Relaxed crystal structures

Lu6In5BO18 (Cm), relaxed in r2SCANh:
{"group": "Cm", "cell": {"a": 6.019, "b": 10.48, "c": 12.27, "beta": 92.25}, "sites": [["Lu", "2a", 0, 0, 0], ["Lu", "2a", 0.0619, 0, 0.5117], ["Lu", "4b", 0.0257, 0.3398, 0.0477], ["Lu", "4b", 0.0655, 0.3351, 0.5517], ["In", "2a", 0.3732, 0, 0.283], ["In", "4b", 0.2347, 0.1656, 0.782], ["In", "4b", 0.3808, 0.333, 0.2818], ["B", "2a", 0.7442, 0, 0.7353], ["O", "2a", 0.0441, 0, 0.3237], ["O", "2a", 0.3193, 0, 0.1132], ["O", "2a", 0.4204, 0, 0.4563], ["O", "2a", 0.65, 0, 0.9644], ["O", "2a", 0.7744, 0, 0.6164], ["O", "2a", 0.9669, 0, 0.7952], ["O", "4b", 0.0433, 0.3353, 0.2553], ["O", "4b", 0.1055, 0.3737, 0.7497], ["O", "4b", 0.2022, 0.1774, 0.9433], ["O", "4b", 0.2173, 0.1548, 0.6168], ["O", "4b", 0.375, 0.3173, 0.4547], ["O", "4b", 0.3821, 0.3451, 0.1106]]}

LaLu6In5O18 (Cm), relaxed in r2SCANh:
{"group": "Cm", "cell": {"a": 6.235, "b": 10.824, "c": 12.305, "beta": 91.02}, "sites": [["La", "2a", 0, 0, 0], ["Lu", "2a", 0.3262, 0, 0.2745], ["Lu", "2a", 0.338, 0, 0.7646], ["Lu", "4b", 0.3207, 0.3322, 0.2395], ["Lu", "4b", 0.3378, 0.3326, 0.7303], ["In", "2a", 0.6617, 0, 0.5013], ["In", "4b", 0.1636, 0.1673, 0.5005], ["In", "4b", 0.4949, 0.1675, 0.001], ["O", "2a", 0.0124, 0, 0.1869], ["O", "2a", 0.326, 0, 0.4659], ["O", "2a", 0.3597, 0, 0.9549], ["O", "2a", 0.6334, 0, 0.6713], ["O", "2a", 0.6874, 0, 0.3341], ["O", "2a", 0.9758, 0, 0.8155], ["O", "4b", 0.0252, 0.3108, 0.831], ["O", "4b", 0.1431, 0.1864, 0.333], ["O", "4b", 0.1872, 0.1531, 0.6704], ["O", "4b", 0.3176, 0.3226, 0.04], ["O", "4b", 0.3315, 0.3342, 0.5323], ["O", "4b", 0.4723, 0.1478, 0.1747]]}

Lu6In5SbO18 (Cm), relaxed in r2SCANh:
{"group": "Cm", "cell": {"a": 6.237, "b": 10.713, "c": 12.213, "beta": 91.08}, "sites": [["Lu", "2a", 0, 0, 0], ["Lu", "2a", 0.0213, 0, 0.4958], ["Lu", "4b", 0.0087, 0.3321, 0.0323], ["Lu", "4b", 0.0238, 0.3334, 0.529], ["In", "2a", 0.684, 0, 0.2656], ["In", "4b", 0.1828, 0.1663, 0.2657], ["In", "4b", 0.3441, 0.3288, 0.769], ["Sb", "2a", 0.3288, 0, 0.7626], ["O", "2a", 0.0166, 0, 0.3023], ["O", "2a", 0.3384, 0, 0.5829], ["O", "2a", 0.382, 0, 0.9309], ["O", "2a", 0.6632, 0, 0.4354], ["O", "2a", 0.7069, 0, 0.0936], ["O", "2a", 0.9407, 0, 0.8223], ["O", "4b", 0.0111, 0.3442, 0.7359], ["O", "4b", 0.0142, 0.3336, 0.2353], ["O", "4b", 0.1607, 0.1496, 0.095], ["O", "4b", 0.2015, 0.184, 0.4353], ["O", "4b", 0.3169, 0.304, 0.9381], ["O", "4b", 0.3733, 0.3459, 0.5968]]}

Lu6In5SbO18 (P1), relaxed in r2SCANh:
{"group": "P1", "cell": {"a": 6.221, "b": 6.221, "c": 12.191, "alpha": 89.21, "beta": 90.27, "gamma": 121.59}, "sites": [["Lu", "1a", 0, 0, 0], ["Lu", "1a", -0.0006, -0.0168, 0.5006], ["Lu", "1a", 0.3362, 0.6583, 0.0375], ["Lu", "1a", 0.6725, 0.3317, 0.0365], ["Lu", "1a", 0.3404, 0.6461, 0.538], ["Lu", "1a", 0.6682, 0.3137, 0.5365], ["In", "1a", 0.6672, -0.0132, 0.271], ["In", "1a", 0.3344, 0.3191, 0.2706], ["In", "1a", 0.0031, 0.6551, 0.2712], ["In", "1a", 0.7039, 0.6538, 0.7715], ["In", "1a", -0.0004, 0.3564, 0.7728], ["Sb", "1a", 0.2792, -0.0692, 0.7703], ["O", "1a", -0.0052, -0.0179, 0.3071], ["O", "1a", 0.2954, -0.0261, 0.6002], ["O", "1a", 0.3648, -0.0149, 0.934], ["O", "1a", 0.6368, -0.0168, 0.442], ["O", "1a", 0.699, -0.0043, 0.0984], ["O", "1a", 0.0238, 0.0431, 0.808], ["O", "1a", 0.6075, 0.2604, 0.747], ["O", "1a", 0.3877, 0.6745, 0.7365], ["O", "1a", 0.3311, 0.648, 0.2389], ["O", "1a", 0.6632, 0.316, 0.2404], ["O", "1a", 0.3094, 0.2962, 0.0977], ["O", "1a", 0.0074, 0.6961, 0.1002], ["O", "1a", 0.3663, 0.3488, 0.4415], ["O", "1a", 0.008, 0.621, 0.4398], ["O", "1a", 0.6465, 0.6328, 0.9417], ["O", "1a", 0.0018, 0.3682, 0.9451], ["O", "1a", 0.7075, 0.668, 0.597], ["O", "1a", -0.0039, 0.2929, 0.6014]]}

Lu6In5GaO18 (Cm), relaxed in r2SCANh:
{"group": "Cm", "cell": {"a": 6.14, "b": 10.633, "c": 12.09, "beta": 90.5}, "sites": [["Lu", "2a", 0, 0, 0], ["Lu", "2a", 0.0094, 0, 0.5069], ["Lu", "4b", 0.0042, 0.3346, 0.4697], ["Lu", "4b", 0.4939, 0.1645, 0.9629], ["In", "2a", 0.6675, 0, 0.2324], ["In", "4b", 0.1675, 0.1666, 0.2324], ["In", "4b", 0.3327, 0.3337, 0.7322], ["Ga", "2a", 0.3343, 0, 0.7329], ["O", "2a", 0.0238, 0, 0.7028], ["O", "2a", 0.2968, 0, 0.8956], ["O", "2a", 0.3723, 0, 0.5734], ["O", "2a", 0.6311, 0, 0.0605], ["O", "2a", 0.6988, 0, 0.4064], ["O", "2a", 0.9997, 0, 0.196], ["O", "4b", 0.0016, 0.3332, 0.2643], ["O", "4b", 0.1566, 0.1513, 0.4065], ["O", "4b", 0.1814, 0.1818, 0.0607], ["O", "4b", 0.3242, 0.3192, 0.5635], ["O", "4b", 0.3439, 0.3466, 0.9026], ["O", "4b", 0.4883, 0.1556, 0.7585]]}

Lu6In5AlO18 (Cm), relaxed in r2SCANh:
{"group": "Cm", "cell": {"a": 6.121, "b": 10.599, "c": 12.063, "beta": 90.65}, "sites": [["Lu", "2a", 0, 0, 0], ["Lu", "2a", 0.0129, 0, 0.5095], ["Lu", "4b", 0.0047, 0.3354, 0.4718], ["Lu", "4b", 0.4911, 0.1635, 0.9624], ["In", "2a", 0.6674, 0, 0.2332], ["In", "4b", 0.1672, 0.1666, 0.2332], ["In", "4b", 0.3319, 0.3338, 0.733], ["Al", "2a", 0.3338, 0, 0.7342], ["O", "2a", 0.0333, 0, 0.7059], ["O", "2a", 0.2943, 0, 0.8928], ["O", "2a", 0.3732, 0, 0.5784], ["O", "2a", 0.6298, 0, 0.0606], ["O", "2a", 0.6993, 0, 0.4078], ["O", "2a", 0.9993, 0, 0.1964], ["O", "4b", 0.0014, 0.3332, 0.2651], ["O", "4b", 0.1575, 0.1514, 0.4079], ["O", "4b", 0.1802, 0.1814, 0.0608], ["O", "4b", 0.3261, 0.3199, 0.565], ["O", "4b", 0.3418, 0.3461, 0.9025], ["O", "4b", 0.483, 0.1509, 0.7573]]}

Lu6YIn5O18 (Cm), relaxed in r2SCANh:
{"group": "Cm", "cell": {"a": 6.209, "b": 10.755, "c": 12.229, "beta": 90.27}, "sites": [["Lu", "2a", 0, 0, 0], ["Lu", "2a", 0.0026, 0, 0.4961], ["Lu", "4b", 0.0031, 0.3333, 0.5313], ["Lu", "4b", 0.4989, 0.1663, 0.0356], ["Y", "2a", 0.3339, 0, 0.7678], ["In", "2a", 0.6692, 0, 0.2676], ["In", "4b", 0.1675, 0.1671, 0.2676], ["In", "4b", 0.3351, 0.3331, 0.7676], ["O", "2a", 0.0031, 0, 0.3032], ["O", "2a", 0.3087, 0, 0.5887], ["O", "2a", 0.3641, 0, 0.9447], ["O", "2a", 0.6388, 0, 0.4365], ["O", "2a", 0.7001, 0, 0.0964], ["O", "2a", 0.9929, 0, 0.8058], ["O", "4b", 0.0004, 0.334, 0.2362], ["O", "4b", 0.0051, 0.3301, 0.7347], ["O", "4b", 0.1499, 0.1526, 0.0964], ["O", "4b", 0.1844, 0.1849, 0.4366], ["O", "4b", 0.315, 0.3152, 0.9375], ["O", "4b", 0.3519, 0.3494, 0.595]]}

Lu6ScIn5O18 (Cm), relaxed in r2SCANh:
{"group": "Cm", "cell": {"a": 6.174, "b": 10.689, "c": 12.144, "beta": 90.25}, "sites": [["Lu", "2a", 0, 0, 0], ["Lu", "2a", 0.0052, 0, 0.5023], ["Lu", "4b", 0.0016, 0.3345, 0.4656], ["Lu", "4b", 0.4963, 0.1654, 0.9636], ["Sc", "2a", 0.3338, 0, 0.731], ["In", "2a", 0.6677, 0, 0.2306], ["In", "4b", 0.1667, 0.1669, 0.2307], ["In", "4b", 0.3329, 0.3335, 0.7305], ["O", "2a", 0.0005, 0, 0.1945], ["O", "2a", 0.0097, 0, 0.6979], ["O", "2a", 0.3003, 0, 0.901], ["O", "2a", 0.3688, 0, 0.5635], ["O", "2a", 0.6333, 0, 0.0599], ["O", "2a", 0.6996, 0, 0.4034], ["O", "4b", 0.0002, 0.3337, 0.2623], ["O", "4b", 0.1533, 0.1519, 0.4035], ["O", "4b", 0.1812, 0.1834, 0.06], ["O", "4b", 0.3201, 0.3177, 0.5612], ["O", "4b", 0.3458, 0.3477, 0.9018], ["O", "4b", 0.4951, 0.162, 0.7591]]}
